Relaxed point defects in Ga4GeSb2Se (I-4)

Each is one defect in a periodic cell, named by the atoms that it adds and removes. Nearby atoms may have rearranged, and its site needn't be the most stable one. Unless it was free, the lattice is the bulk crystal's, which may come from another functional.

One Ge vacancy (Ga24Ge5Sb12Se6, charge -1, atomic moments summing to 0.6 μB), relaxed in r2SCAN+rVV10:
47
Lattice="2.9696 -8.9087 -5.8707 2.9696 8.9087 -5.8707 8.9087 -2.9696 5.8707" pbc="T T T"
Se 5.943 -2.931 -8.777
Sb 8.876 -0.043 -8.846
Se 5.931 2.934 -8.821
Ga 7.499 -1.652 -7.251
Ga 4.396 1.659 -7.257
Ga 4.463 -4.366 -7.248
Ge 2.978 -3.018 -5.872
Sb 12.018 -0.197 -5.909
Sb 5.929 -0.003 -5.891
Ge 2.979 3.025 -5.868
Ge 8.873 2.961 -5.899
Sb 5.797 -6.122 -5.791
Ge 8.894 -3.032 -5.84
Ga 3.943 -7.935 -4.631
Ga 13.818 -3.942 -4.596
Ga 7.477 -4.506 -4.489
Ga 10.265 -1.561 -4.452
Ga 4.309 -1.531 -4.492
Ga 7.508 1.542 -4.474
Ga 4.318 4.495 -4.457
Sb 5.928 -2.962 -2.955
Se 2.953 0.021 -2.951
Se 8.912 -5.964 -2.909
Sb 11.907 -2.944 -2.931
Se 8.912 0.042 -2.941
Sb 5.938 3.019 -2.936
Ga 7.384 -7.391 -1.424
Ga 10.486 -4.58 -1.389
Ga 4.418 -4.523 -1.425
Ga 7.397 -1.36 -1.421
Ga 1.022 -0.987 -1.393
Ga 4.483 1.392 -1.411
Ga 10.428 1.429 -1.363
Ga 7.428 4.58 -1.386
Sb 2.799 -2.776 -0.063
Sb 8.928 -2.964 -0.006
Ge 5.986 0.042 -0.034
Sb 9.051 3.12 0.106
Ga 10.51 -7.42 1.406
Ga 7.267 -4.511 1.362
Ga 4.596 -1.414 1.36
Ga 10.541 -1.393 1.386
Ga 7.369 1.472 1.403
Sb 8.879 -5.92 2.912
Se 5.977 -2.982 2.915
Sb 8.932 -0.035 2.98
Ga 7.94 -2.009 4.577

One Ga vacancy (Ga23Ge6Sb12Se6, charge -3), loosely relaxed in r2SCAN+rVV10:
47
Lattice="2.9696 -8.9087 -5.8707 2.9696 8.9087 -5.8707 8.9087 -2.9696 5.8707" pbc="T T T"
Se 5.953 -2.976 -8.797
Se 5.904 2.948 -8.838
Ga 7.568 -1.546 -7.378
Ga 4.403 1.666 -7.293
Ga 4.508 -4.4 -7.178
Ge 8.89 -2.96 -5.909
Sb 5.939 -0.014 -5.927
Sb 5.741 -6.169 -5.667
Ge 3.372 -8.58 -5.514
Ga 7.464 -4.474 -4.628
Ga 13.646 -4.288 -4.593
Ga 4.32 -1.529 -4.496
Ga 10.277 -1.543 -4.494
Ga 7.514 1.544 -4.507
Ga 4.33 4.413 -4.471
Sb 5.771 -8.794 -3.222
Se 8.895 -5.946 -2.958
Sb 5.935 -3.001 -2.984
Sb 11.915 -2.975 -2.979
Se 2.974 0.001 -2.93
Se 8.894 0.004 -2.941
Sb 5.926 2.955 -2.919
Sb 11.865 3.013 -2.902
Ga 7.286 -7.408 -1.507
Ga 4.419 -4.616 -1.455
Ga 10.473 -4.596 -1.429
Ga 7.347 -1.384 -1.409
Ga 10.427 1.382 -1.371
Ga 7.385 4.58 -1.407
Ga 1.326 -1.255 -1.28
Ga 4.456 1.418 -1.308
Ga 10.563 -10.656 -1.207
Ge 5.923 -5.965 -0.076
Sb 8.901 -8.907 -0.031
Ge 11.878 -5.976 -0.01
Sb 2.957 -2.972 -0.036
Sb 8.915 -2.99 -0.015
Ge 5.929 -0.021 0.002
Ge 11.852 -0.011 0.019
Sb 8.926 3 0.042
Ga 7.27 -4.541 1.364
Ga 4.542 -1.445 1.44
Ga 10.484 -1.427 1.439
Ga 7.32 1.402 1.423
Ga 10.494 -7.377 1.452
Se 5.973 -3.003 2.93
Sb 8.899 -0.017 3.023

One Ga vacancy (Ga23Ge6Sb12Se6, charge -2, atomic moments summing to 0.6 μB), loosely relaxed in r2SCAN+rVV10:
47
Lattice="2.9696 -8.9087 -5.8707 2.9696 8.9087 -5.8707 8.9087 -2.9696 5.8707" pbc="T T T"
Se 5.929 -2.996 -8.785
Se 5.902 2.938 -8.829
Ga 7.524 -1.533 -7.401
Ga 4.393 1.67 -7.293
Ga 4.488 -4.421 -7.164
Ge 2.974 -3.006 -5.856
Ge 8.9 -2.943 -5.929
Sb 5.924 -0.012 -5.921
Sb 5.758 -6.201 -5.613
Ge 3.386 -8.593 -5.476
Ga 7.468 -4.451 -4.636
Ga 13.622 -4.291 -4.59
Ga 4.318 -1.523 -4.477
Ga 10.261 -1.536 -4.483
Ga 7.509 1.538 -4.503
Ga 4.319 4.416 -4.471
Sb 5.8 -8.807 -3.242
Se 8.901 -5.928 -2.961
Sb 5.935 -3 -2.979
Sb 11.91 -2.97 -2.975
Se 2.974 0.004 -2.92
Se 8.893 0.009 -2.94
Sb 5.92 2.962 -2.925
Sb 11.855 3.015 -2.904
Ga 7.292 -7.375 -1.528
Ga 4.426 -4.621 -1.464
Ga 10.484 -4.597 -1.431
Ga 7.367 -1.397 -1.421
Ga 10.425 1.384 -1.375
Ga 7.382 4.579 -1.423
Ga 1.325 -1.257 -1.293
Ga 4.462 1.424 -1.309
Ga 10.58 -10.638 -1.212
Ge 5.92 -5.964 -0.062
Sb 8.891 -8.917 -0.025
Sb 2.95 -2.984 -0.042
Sb 8.924 -2.997 -0.012
Ge 5.958 -0.02 -0.012
Ge 11.846 -0.007 0.022
Sb 8.919 2.997 0.046
Ga 7.272 -4.532 1.362
Ga 4.573 -1.463 1.381
Ga 10.495 -1.439 1.433
Ga 7.312 1.413 1.426
Ga 10.494 -7.382 1.455
Se 5.973 -2.99 2.94
Sb 8.909 -0.026 3.017

One interstitial Se atom (Ga24Ge6Sb12Se7, charge -2), loosely relaxed in r2SCAN+rVV10:
49
Lattice="2.9696 -8.9087 -5.8707 2.9696 8.9087 -5.8707 8.9087 -2.9696 5.8707" pbc="T T T"
Se 5.967 2.925 -8.8
Sb 8.851 -0.077 -8.65
Se 6.022 -2.638 -8.185
Ga 4.589 1.21 -7.51
Ga 4.539 -4.188 -7.122
Ga 7.512 -1.516 -6.759
Sb 5.916 -5.999 -5.776
Ge 2.941 -2.996 -5.766
Sb 11.908 -0.021 -5.835
Ge 8.898 2.966 -5.835
Ge 9.037 -2.926 -5.663
Sb 5.967 0.144 -5.615
Ga 4.375 4.033 -5.06
Ga 13.208 -4.519 -5.034
Ga 7.614 -4.471 -4.465
Ga 4.312 -7.592 -4.407
Ga 4.306 -1.499 -4.433
Ga 10.411 -1.549 -4.295
Ga 7.547 1.692 -4.275
Sb 11.971 -3.263 -3.084
Sb 5.981 -2.989 -2.987
Sb 5.741 3.122 -3.022
Se 8.91 -6.002 -2.868
Se 2.97 0.038 -2.907
Se 8.888 -0.016 -2.931
Sb 11.831 2.973 -2.89
Ga 7.1 4.855 -1.613
Ga 10.572 -10.347 -1.492
Ga 4.575 -4.566 -1.421
Ga 7.346 -1.369 -1.4
Ga 1.434 -1.347 -1.411
Ga 4.509 1.418 -1.37
Ga 7.352 -7.342 -1.334
Ga 10.462 -4.615 -1.35
Ga 10.473 1.381 -1.243
Ge 11.914 -0.445 -0.503
Sb 8.459 2.988 -0.479
Sb 2.985 -2.993 -0.082
Sb 8.914 -2.958 0.005
Ge 5.893 -0.012 0.015
Se 11.121 2.144 1.06
Ga 10.593 -1.388 1.322
Ga 7.29 1.484 1.336
Ga 7.3 -4.486 1.398
Ga 4.489 -1.418 1.42
Ga 10.474 -7.369 1.479
Se 5.961 -2.875 2.9
Sb 9.068 0.199 2.864
Ge 8.872 -2.944 5.787

One interstitial Se atom (Ga24Ge6Sb12Se7, charge -1, atomic moments summing to 0.6 μB), loosely relaxed in r2SCAN+rVV10:
49
Lattice="2.9696 -8.9087 -5.8707 2.9696 8.9087 -5.8707 8.9087 -2.9696 5.8707" pbc="T T T"
Se 5.959 2.937 -8.813
Sb 8.872 -0.069 -8.741
Se 5.529 -2.401 -7.986
Ga 4.502 1.315 -7.499
Ga 4.362 -4.327 -7.039
Ga 7.546 -1.572 -6.976
Sb 11.884 -0.039 -5.856
Ge 8.909 2.955 -5.864
Sb 5.941 -6.006 -5.812
Ge 9.013 -2.99 -5.788
Sb 5.975 0.079 -5.734
Ga 4.517 4.117 -4.96
Ga 13.294 -4.452 -4.944
Ga 7.617 -4.472 -4.497
Ga 4.315 -1.537 -4.482
Se 2.418 5.202 -4.511
Ga 4.313 -7.55 -4.435
Ga 10.299 -1.534 -4.386
Ga 7.555 1.622 -4.356
Sb 11.894 -3.161 -3.097
Sb 6.016 -2.979 -3.022
Sb 5.83 3.049 -3.003
Se 8.902 -5.989 -2.891
Se 2.998 0.018 -2.94
Se 8.906 0.005 -2.95
Sb 11.804 2.981 -2.835
Ga 7.235 4.748 -1.621
Ga 10.528 -10.397 -1.492
Ga 4.614 -4.574 -1.472
Ga 7.357 -7.352 -1.362
Ga 10.474 -4.613 -1.37
Ga 7.381 -1.361 -1.424
Ga 1.462 -1.338 -1.429
Ga 4.512 1.381 -1.399
Ga 10.463 1.389 -1.184
Ge 11.952 -0.317 -0.318
Sb 8.578 2.981 -0.316
Sb 3.054 -2.973 -0.137
Sb 8.929 -2.963 -0.014
Ge 5.932 -0.008 -0.017
Ge 11.751 -5.996 0.16
Ga 7.319 -4.509 1.381
Ga 4.538 -1.417 1.376
Ga 10.576 -1.416 1.354
Ga 7.27 1.469 1.371
Ga 10.388 -7.397 1.53
Se 5.972 -2.9 2.87
Sb 9.007 0.129 2.871
Ge 8.91 -2.926 5.77

One interstitial Sb atom (Ga24Ge6Sb13Se6, charge +1), loosely relaxed in r2SCAN+rVV10:
49
Lattice="2.9696 -8.9087 -5.8707 2.9696 8.9087 -5.8707 8.9087 -2.9696 5.8707" pbc="T T T"
Se 5.964 -3.01 -8.825
Se 4.598 3.402 -8.18
Ga 7.475 -1.618 -7.315
Ga 4.549 -4.413 -7.222
Ga 4.067 1.314 -7.063
Sb 6.212 -6.051 -6.013
Ge 8.901 -2.992 -5.91
Sb 11.752 -0.146 -5.942
Sb 5.943 -0.036 -5.896
Ge 3.124 -3.149 -5.626
Ga 4.445 -7.59 -4.824
Ga 7.588 1.544 -4.585
Ga 13.51 -4.465 -4.472
Ga 7.581 -4.412 -4.464
Ga 4.33 4.335 -4.519
Ga 10.205 -1.612 -4.42
Ga 4.445 -1.53 -4.342
Sb 3.735 -5.329 -3.726
Sb 5.859 -8.876 -3.023
Se 8.998 0.071 -2.966
Sb 6.045 2.973 -3.038
Se 8.928 -5.989 -2.887
Sb 11.806 -3.171 -2.925
Sb 6.242 -2.778 -2.862
Se 3.052 0.005 -2.871
Sb 11.649 3.174 -2.937
Ga 7.352 -7.366 -1.488
Ga 4.805 1.272 -1.504
Ga 10.415 -10.6 -1.384
Ga 4.784 -4.386 -1.44
Ga 1.502 -1.438 -1.45
Ga 10.463 1.378 -1.36
Ga 7.381 4.567 -1.407
Ga 10.47 -4.761 -1.288
Ga 7.676 -1.275 -1.325
Ge 6.014 -5.961 -0.087
Sb 3.005 -3.041 -0.052
Ge 11.869 5.802 -0.1
Ge 6.065 -0.079 0.041
Sb 8.888 2.95 0.013
Sb 9.01 -3.037 0.102
Ge 11.705 -0.084 0.15
Ga 10.005 -7.282 1.331
Ga 4.504 -1.404 1.34
Ga 7.131 -4.365 1.36
Ga 7.326 1.424 1.451
Ga 10.424 -1.456 1.635
Se 5.834 -2.895 2.906
Sb 8.85 0.014 3.085

One interstitial Sb atom (Ga24Ge6Sb13Se6, charge +3), relaxed in r2SCAN+rVV10:
49
Lattice="2.9696 -8.9087 -5.8707 2.9696 8.9087 -5.8707 8.9087 -2.9696 5.8707" pbc="T T T"
Se 5.983 -2.929 -8.804
Se 5.91 2.947 -8.798
Ga 4.497 -4.285 -7.301
Ga 7.507 -1.567 -7.273
Ga 4.385 1.565 -7.297
Sb 5.923 -5.978 -5.896
Ge 8.897 -2.954 -5.877
Sb 5.949 0.009 -5.881
Ge 8.89 2.953 -5.868
Sb 5.939 5.913 -5.85
Ge 2.998 2.943 -5.819
Ga 4.319 -1.543 -4.559
Ga 4.314 -7.476 -4.464
Ga 7.507 -4.397 -4.546
Ga 10.286 -1.551 -4.504
Ga 7.54 1.534 -4.471
Ga 13.553 -4.382 -4.437
Ga 4.323 4.435 -4.412
Ga 10.098 -7.274 -4.3
Sb 5.779 -3.116 -3.063
Sb 5.953 -8.883 -2.954
Sb 11.879 -2.973 -2.971
Se 8.961 0.008 -2.965
Sb 5.946 2.961 -2.952
Se 8.782 -5.816 -2.851
Se 8.891 5.909 -2.909
Se 3.116 -0.096 -2.835
Ga 7.147 -1.547 -1.558
Ga 10.718 1.566 -1.529
Ga 10.377 -10.572 -1.362
Ga 7.34 -7.31 -1.368
Ga 4.441 -4.641 -1.366
Ga 10.487 -4.572 -1.433
Ga 4.573 1.4 -1.378
Ga 7.311 4.583 -1.416
Ga 1.481 -1.349 -1.343
Ge 11.891 -5.969 -0.07
Sb 8.905 -8.895 -0.008
Sb 8.903 -3.023 0.018
Ge 0.013 0.008 -0.015
Sb 8.905 0.011 0.02
Sb 8.919 3.041 0.023
Ge 5.932 0 0.072
Ga 10.59 -7.429 1.341
Ga 7.224 -4.505 1.416
Ga 4.569 -1.483 1.454
Ga 10.677 -1.617 1.579
Sb 9.085 -5.798 2.783
Sb 8.884 0.016 3.013

One interstitial Sb atom (Ga24Ge6Sb13Se6, charge -1), loosely relaxed in r2SCAN+rVV10:
49
Lattice="2.9696 -8.9087 -5.8707 2.9696 8.9087 -5.8707 8.9087 -2.9696 5.8707" pbc="T T T"
Se 7.283 -3.519 -8.31
Ga 3.975 -4.41 -7.241
Ga 7.739 -1.429 -7.178
Ga 4.41 1.655 -7.216
Sb 5.849 -5.849 -6.029
Sb 5.921 -0.062 -5.923
Sb 11.826 -0.041 -5.869
Ge 9.06 -2.893 -5.789
Ge 2.979 3.027 -5.792
Ga 4.33 -7.426 -4.589
Ga 7.52 -4.349 -4.621
Ga 4.718 4.225 -4.626
Ga 13.383 -4.229 -4.501
Ga 4.266 -1.577 -4.526
Ga 7.697 1.318 -4.536
Ga 10.389 -1.57 -4.306
Sb 2.009 5.358 -3.589
Sb 5.976 -8.822 -3.038
Se 2.958 -5.954 -2.979
Se 8.869 -5.894 -2.996
Sb 5.939 -2.972 -3.027
Se 2.889 -0.03 -2.989
Sb 6.123 2.693 -3.041
Se 8.767 5.847 -3.004
Se 8.976 -0.078 -2.888
Sb 11.741 2.934 -2.911
Sb 11.907 -2.969 -2.806
Ga 7.411 -7.284 -1.456
Ga 4.553 -4.613 -1.503
Ga 4.404 1.376 -1.49
Ga 7.179 4.543 -1.515
Ga 10.254 -10.645 -1.443
Ga 10.346 -4.569 -1.379
Ga 1.343 -1.389 -1.436
Ga 7.291 -1.336 -1.433
Ga 10.364 1.41 -1.258
Sb 3.038 -2.961 -0.17
Ge 5.931 -5.996 -0.063
Ge 5.849 0.046 -0.07
Sb 8.824 -2.933 -0.018
Sb 8.758 3.08 -0.036
Ge 11.665 -5.956 0.091
Ga 4.556 -1.436 1.333
Ga 7.222 1.465 1.342
Ga 7.242 -4.53 1.355
Ga 10.432 -1.389 1.416
Ga 10.379 -7.407 1.475
Sb 8.615 -0.147 2.916
Ge 8.858 -2.934 5.803

One interstitial Sb atom (Ga24Ge6Sb13Se6, charge -3), relaxed in r2SCAN+rVV10:
49
Lattice="2.9696 -8.9087 -5.8707 2.9696 8.9087 -5.8707 8.9087 -2.9696 5.8707" pbc="T T T"
Se 6.235 -2.822 -8.872
Ga 4.61 -4.296 -7.493
Ga 4.577 1.709 -7.443
Ga 7.659 -1.498 -7.321
Sb 5.996 -5.963 -5.983
Ge 3.085 -2.987 -6.037
Sb 6.013 0.036 -5.985
Ge 8.953 -2.97 -5.919
Sb 11.758 -0.028 -5.774
Ga 4.358 4.328 -4.666
Ga 4.371 -7.456 -4.6
Ga 7.485 -4.339 -4.563
Ga 4.374 -1.509 -4.576
Ga 7.546 1.586 -4.525
Ga 13.53 -4.432 -4.415
Ga 10.19 -1.555 -4.373
Se 3.125 -5.859 -3.113
Se 8.808 5.817 -3.051
Sb 6.043 -8.822 -3.033
Se 8.802 -5.756 -3.011
Sb 5.99 -2.881 -3.025
Se 3.123 -0.121 -2.967
Sb 5.915 2.966 -2.991
Sb 11.921 -2.962 -2.926
Se 8.872 0.054 -2.944
Sb 10.879 -8.34 -2.207
Ga 4.579 -4.497 -1.486
Ga 1.421 -1.325 -1.472
Ga 4.546 1.285 -1.48
Ga 10.61 1.375 -1.497
Ga 10.25 -10.73 -1.431
Ga 7.412 -7.237 -1.434
Ga 10.444 -4.534 -1.398
Ga 7.439 -1.369 -1.395
Ga 7.4 4.496 -1.395
Ge 11.879 -0.192 -0.158
Ge 5.943 -5.899 -0.074
Sb 2.992 -2.957 -0.09
Ge 5.978 -0.019 -0.051
Sb 9.119 -2.775 0.04
Sb 9.008 2.904 -0.013
Ge 11.837 5.907 -0.003
Ga 7.392 -4.413 1.168
Ga 10.551 -7.315 1.266
Ga 4.603 -1.44 1.326
Ga 7.235 1.482 1.36
Sb 10.254 0.264 1.994
Sb 8.92 -5.856 2.799
Ga 9.438 -2.125 2.751

One interstitial Sb atom (Ga24Ge6Sb13Se6, charge +2, atomic moments summing to 0.6 μB), relaxed in r2SCAN+rVV10:
49
Lattice="2.9696 -8.9087 -5.8707 2.9696 8.9087 -5.8707 8.9087 -2.9696 5.8707" pbc="T T T"
Se 5.965 -2.952 -8.813
Se 5.91 2.966 -8.814
Ga 4.487 -4.284 -7.264
Ga 7.487 -1.581 -7.296
Ga 4.352 1.586 -7.31
Sb 5.949 -5.971 -5.898
Ge 8.893 -2.968 -5.921
Sb 5.92 0.006 -5.932
Ge 2.971 2.922 -5.801
Sb 5.942 5.901 -5.832
Ga 10.273 -1.53 -4.584
Ga 7.533 1.522 -4.552
Ga 4.324 -7.464 -4.475
Ga 7.517 -4.379 -4.543
Ga 4.327 -1.529 -4.548
Ga 13.534 -4.385 -4.442
Ga 4.32 4.404 -4.417
Ga 10.143 -7.308 -4.175
Sb 5.807 -3.081 -3.062
Se 8.939 0.011 -3.132
Sb 5.947 -8.882 -2.956
Sb 11.851 -2.943 -3.004
Sb 5.962 2.925 -2.968
Se 8.899 5.897 -2.896
Se 8.765 -5.758 -2.838
Se 3.168 -0.133 -2.796
Ga 7.192 -1.507 -1.564
Ga 10.638 1.508 -1.531
Ga 10.406 -10.575 -1.364
Ga 7.343 -7.289 -1.388
Ga 4.453 -4.61 -1.393
Ga 10.477 -4.526 -1.418
Ga 7.316 4.543 -1.418
Ga 1.488 -1.366 -1.339
Ga 4.615 1.376 -1.346
Sb 8.919 -8.885 -0.053
Ge 11.888 -5.937 -0.066
Ge 5.917 -5.937 -0.028
Ge 0.02 -0.003 -0.005
Sb 8.875 -0.023 -0.015
Sb 8.925 -3.006 0.094
Ge 5.964 0.01 0.144
Sb 8.894 3.016 0.059
Ga 10.574 -7.407 1.329
Ga 7.225 -4.519 1.419
Ga 4.574 -1.487 1.464
Ga 10.676 -1.576 1.692
Sb 9.053 -5.834 2.817
Sb 8.912 0.005 3.062

One interstitial Sb atom (Ga24Ge6Sb13Se6, charge -2, atomic moments summing to 0.5 μB), loosely relaxed in r2SCAN+rVV10:
49
Lattice="2.9696 -8.9087 -5.8707 2.9696 8.9087 -5.8707 8.9087 -2.9696 5.8707" pbc="T T T"
Se 6.25 -2.802 -8.906
Ga 4.634 -4.247 -7.528
Ga 4.575 1.666 -7.416
Ga 7.658 -1.482 -7.331
Sb 5.985 -5.93 -6.012
Ge 3.068 -3.004 -6.038
Sb 6.007 0.01 -5.961
Ge 8.949 -2.962 -5.935
Sb 11.765 -0.035 -5.793
Ga 4.395 4.335 -4.651
Ga 4.375 -7.433 -4.622
Ga 7.479 -4.317 -4.575
Ga 4.358 -1.528 -4.562
Ga 13.544 -4.409 -4.462
Ga 7.547 1.554 -4.508
Ga 10.197 -1.572 -4.391
Sb 6.039 -8.81 -3.052
Se 3.1 -5.887 -3.091
Se 8.82 5.802 -3.051
Se 8.79 -5.73 -2.996
Sb 5.98 -2.884 -3.011
Se 3.082 -0.111 -2.964
Sb 5.92 2.94 -2.979
Sb 11.932 -2.96 -2.943
Se 8.896 0.029 -2.94
Sb 10.887 -8.303 -2.143
Ga 4.585 -4.529 -1.492
Ga 1.482 -1.375 -1.453
Ga 4.53 1.281 -1.46
Ga 10.595 1.359 -1.459
Ga 10.268 -10.733 -1.447
Ga 7.409 -7.242 -1.443
Ga 10.453 -4.522 -1.392
Ga 7.426 -1.356 -1.386
Ga 7.383 4.505 -1.408
Ge 5.926 -5.941 -0.072
Sb 3.033 -2.979 -0.077
Ge 11.919 -0.182 -0.114
Sb 9.052 -2.824 0.046
Ge 5.986 0.002 -0.023
Sb 8.993 2.928 -0.024
Ga 7.368 -4.482 1.186
Ga 10.554 -7.338 1.28
Ga 4.615 -1.44 1.335
Ga 7.229 1.521 1.398
Sb 10.161 0.356 1.914
Ga 9.445 -2.04 2.691
Sb 8.936 -5.885 2.825
Ge 8.917 -2.996 5.82

One interstitial Ge atom (Ga24Ge7Sb12Se6, charge +2), loosely relaxed in r2SCAN+rVV10:
49
Lattice="2.9696 -8.9087 -5.8707 2.9696 8.9087 -5.8707 8.9087 -2.9696 5.8707" pbc="T T T"
Se 5.919 -2.945 -8.803
Sb 8.932 0.001 -8.756
Ga 7.457 -1.599 -7.258
Ga 4.44 1.673 -7.269
Ga 4.406 -4.297 -7.229
Sb 5.93 -5.923 -5.852
Ge 8.868 -2.976 -5.867
Ge 2.97 -2.933 -5.852
Sb 5.923 0.022 -5.892
Sb 11.899 -0.023 -5.855
Ge 2.982 3.033 -5.89
Ga 4.389 -7.516 -4.453
Ga 4.349 -1.508 -4.476
Ga 10.23 -1.524 -4.498
Ga 7.553 1.537 -4.517
Ga 7.538 -4.407 -4.444
Ga 4.467 4.293 -4.367
Ga 13.332 -4.223 -4.348
Se 8.841 -0.037 -2.987
Se 3.067 0.134 -2.997
Se 3.015 -5.963 -2.945
Se 8.929 -5.918 -2.927
Sb 5.938 -2.944 -2.937
Sb 11.756 -2.855 -2.821
Sb 6.053 2.908 -2.849
Ga 1.609 -1.221 -1.522
Ga 10.335 1.291 -1.517
Ga 10.443 -10.531 -1.41
Ga 7.434 -7.288 -1.385
Ga 4.563 -4.613 -1.427
Ga 7.344 -1.367 -1.369
Ga 7.38 4.654 -1.389
Ga 10.395 -4.578 -1.334
Ga 4.526 1.399 -1.323
Ge 11.89 3.034 -0.077
Ge 5.987 -5.942 0.002
Sb 3.029 -2.99 -0.023
Sb 8.898 -2.931 0.034
Ge 0.015 -0.018 -0.01
Ge 5.949 0.009 0.021
Sb 8.886 3.015 0.006
Ga 10.588 -7.435 1.381
Ga 7.277 -4.451 1.412
Ga 4.571 -1.394 1.429
Ga 10.486 -1.345 1.394
Ga 7.309 1.423 1.446
Sb 8.966 -5.917 2.875
Se 5.933 -2.951 2.942
Sb 8.921 0.028 2.982

One interstitial Ge atom (Ga24Ge7Sb12Se6, charge -2), loosely relaxed in r2SCAN+rVV10:
49
Lattice="2.9696 -8.9087 -5.8707 2.9696 8.9087 -5.8707 8.9087 -2.9696 5.8707" pbc="T T T"
Ge 5.427 2.44 -9.279
Sb 8.767 0 -8.893
Se 5.917 -2.994 -8.776
Ga 4.37 -4.329 -7.196
Ga 7.447 -1.596 -7.235
Ga 4.44 1.656 -7.236
Sb 11.618 -0.097 -6.172
Ge 8.85 -3.018 -5.862
Sb 5.842 -5.984 -5.764
Sb 5.862 -0.06 -5.819
Ge 2.97 2.937 -5.817
Ge 8.972 2.947 -5.789
Sb 5.948 5.992 -5.727
Ga 4.139 -7.676 -4.627
Ga 13.476 -4.404 -4.482
Ga 10.254 -1.574 -4.506
Ga 7.52 1.504 -4.49
Ga 7.473 -4.4 -4.41
Ga 4.325 -1.703 -4.352
Ga 4.326 4.389 -4.425
Se 3.817 -4.532 -3.175
Se 8.891 5.844 -2.981
Se 8.864 -5.933 -2.925
Sb 11.877 -2.953 -2.923
Se 3.013 -0.018 -2.88
Se 9.04 0.094 -2.94
Sb 5.937 2.928 -2.911
Sb 6.22 -2.749 -2.751
Ga 7.18 -7.265 -1.553
Ga 1.497 -1.533 -1.518
Ga 10.374 -10.622 -1.427
Ga 10.45 -4.563 -1.422
Ga 10.537 1.416 -1.352
Ga 7.352 4.552 -1.374
Ga 7.596 -1.137 -1.307
Ga 4.485 1.404 -1.298
Ga 4.815 -4.27 -1.071
Ge 11.858 5.722 -0.223
Ge 11.754 -5.993 0.024
Sb 8.953 -2.95 0.042
Ge 5.95 0.022 0.05
Sb 8.895 2.948 0.026
Ga 10.305 -7.668 1.159
Ga 7.409 -4.573 1.44
Ga 4.581 -1.384 1.486
Ga 10.527 -1.434 1.49
Ga 7.294 1.434 1.463
Sb 9.016 -6.084 2.83
Sb 8.88 -0.029 3.001

One interstitial Ge atom (Ga24Ge7Sb12Se6, charge -4), loosely relaxed in r2SCAN+rVV10:
49
Lattice="2.9696 -8.9087 -5.8707 2.9696 8.9087 -5.8707 8.9087 -2.9696 5.8707" pbc="T T T"
Se 6.182 -2.827 -8.86
Ga 4.512 -4.481 -7.58
Ga 7.688 -1.496 -7.387
Ga 4.428 1.785 -7.307
Sb 6.011 -6.039 -6.056
Ge 3.144 -3.026 -6.072
Sb 6.058 0.064 -6.087
Ge 8.91 -2.961 -5.893
Ge 14.594 -2.994 -5.706
Sb 11.635 0.094 -5.73
Ga 4.551 -1.557 -4.701
Ga 4.379 4.564 -4.723
Ga 4.338 -7.465 -4.645
Ga 7.547 -4.489 -4.541
Ga 7.52 1.591 -4.53
Ga 10.146 -1.541 -4.343
Ga 13.403 -4.407 -4.233
Sb 6.052 -8.809 -3.087
Se 3.093 -5.876 -3.113
Sb 6.043 -2.991 -3.075
Sb 5.955 3.116 -3.058
Se 8.887 -5.868 -2.983
Se 3.558 -0.096 -3.048
Se 8.801 5.863 -3.046
Se 8.838 0.056 -2.892
Sb 11.784 -2.928 -2.774
Sb 10.859 -8.442 -2.114
Ga 0.939 -1.063 -1.626
Ga 7.337 -7.134 -1.483
Ga 4.436 -4.399 -1.51
Ga 4.77 1.366 -1.502
Ga 7.448 -1.488 -1.423
Ga 10.548 1.418 -1.39
Ga 7.383 4.575 -1.398
Ga 10.369 -4.627 -1.33
Ga 10.048 -10.685 -1.226
Sb 2.844 -2.671 -0.302
Ge 5.816 -5.84 -0.116
Ge 6.139 -0.035 -0.06
Sb 8.96 2.998 0.037
Ge 11.825 -0.053 0.05
Sb 9.073 -2.886 0.162
Ga 7.293 -4.487 1.223
Ga 4.601 -1.388 1.226
Ga 7.962 0.894 1.199
Ga 10.588 -7.311 1.254
Ge 10.226 0.152 2.026
Ga 10.079 -2.188 2.625
Sb 8.835 -5.966 2.794

One interstitial Ge atom (Ga24Ge7Sb12Se6, charge +1, atomic moments summing to 0.6 μB), loosely relaxed in r2SCAN+rVV10:
49
Lattice="2.9696 -8.9087 -5.8707 2.9696 8.9087 -5.8707 8.9087 -2.9696 5.8707" pbc="T T T"
Se 5.94 -2.954 -8.681
Sb 8.915 -0.01 -8.741
Ga 4.428 1.686 -7.294
Ga 4.403 -4.287 -7.174
Ga 7.449 -1.593 -7.193
Ge 8.895 -2.987 -5.864
Sb 5.9 0.054 -5.885
Ge 2.987 5.88 -5.888
Sb 5.93 -5.935 -5.834
Sb 11.899 -0.012 -5.846
Ga 4.372 -7.527 -4.45
Ga 7.548 -4.409 -4.452
Ga 4.325 -1.477 -4.473
Ga 10.251 -1.55 -4.5
Ga 7.55 1.538 -4.527
Ga 13.41 -4.288 -4.36
Ga 4.475 4.306 -4.336
Sb 5.913 -2.96 -2.964
Se 8.764 -0.112 -3.041
Se 3.061 0.165 -3.003
Se 3.013 -5.956 -2.947
Se 8.927 -5.917 -2.924
Sb 11.804 -2.889 -2.854
Sb 6.073 2.916 -2.841
Ga 10.308 1.289 -1.618
Ga 1.578 -1.249 -1.529
Ga 10.468 -10.504 -1.391
Ga 7.425 -7.296 -1.385
Ga 4.574 -4.611 -1.422
Ga 7.3 -1.386 -1.387
Ga 7.405 4.665 -1.4
Ga 10.403 -4.556 -1.34
Ga 4.523 1.402 -1.332
Ge 11.884 0.111 -0.065
Ge 5.995 -5.934 0.004
Ge 11.853 -5.891 0.044
Sb 3.034 -2.992 -0.039
Sb 8.903 -2.901 0.022
Ge 0.028 -0.026 -0.02
Ge 5.933 0.007 0.026
Sb 8.911 3.003 -0.026
Ga 10.563 -7.406 1.409
Ga 7.305 -4.448 1.403
Ga 4.56 -1.399 1.43
Ga 10.499 -1.296 1.378
Ga 7.312 1.443 1.421
Sb 8.952 -5.915 2.892
Se 5.955 -2.932 2.938
Sb 8.924 0.063 2.982
